Relaxed point defects in Ni5Sc7Co12 (P-43m)

Each is one defect in a periodic cell, named by the atoms that it adds and removes. Nearby atoms may have rearranged, and its site needn't be the most stable one. Unless it was free, the lattice is the bulk crystal's, which may come from another functional.

One Ni vacancy (Co24Ni9Sc14, net moment 29.5 μB), relaxed in r2SCAN:
47
Lattice="-6.8401 -6.8401 0 0 6.8401 6.8401 -6.8401 0 -6.8401" pbc="T T T"
Sc -10.26 -3.42 -6.755
Sc -12.208 -5.368 -5.368
Sc -8.312 -1.472 -5.368
Ni -9.417 -4.263 -4.263
Ni -11.103 -2.577 -4.263
Co -5.951 -0.889 -4.244
Co -7.729 0.889 -4.244
Sc -10.26 -6.755 -3.42
Sc -13.595 -3.42 -3.42
Sc -6.926 -3.42 -3.42
Sc -10.26 -0.086 -3.42
Ni -11.103 -4.263 -2.577
Ni -9.417 -2.577 -2.577
Co -7.685 -0.845 -2.545
Co -5.995 0.845 -2.545
Sc -5.212 -1.628 -1.628
Sc -8.468 1.628 -1.628
Sc -8.312 -5.368 -1.472
Sc -12.208 -1.472 -1.472
Co -5.951 -4.244 -0.889
Co -2.596 -0.889 -0.889
Co -11.084 0.889 -0.889
Co -7.729 4.244 -0.889
Co -7.685 -2.545 -0.845
Co -9.385 -0.845 -0.845
Co -4.295 0.845 -0.845
Co -5.995 2.545 -0.845
Sc -10.26 -3.42 -0.086
Ni -6.84 0 0
Co -5.995 -2.545 0.845
Co -4.295 -0.845 0.845
Co -9.385 0.845 0.845
Co -7.685 2.545 0.845
Co -7.729 -4.244 0.889
Co -11.084 -0.889 0.889
Co -2.596 0.889 0.889
Co -5.951 4.244 0.889
Sc -8.468 -1.628 1.628
Sc -5.212 1.628 1.628
Co -5.995 -0.845 2.545
Co -7.685 0.845 2.545
Ni -2.582 2.582 2.582
Ni -4.258 4.258 2.582
Co -7.729 -0.889 4.244
Co -5.951 0.889 4.244
Ni -4.258 2.582 4.258
Ni -2.582 4.258 4.258
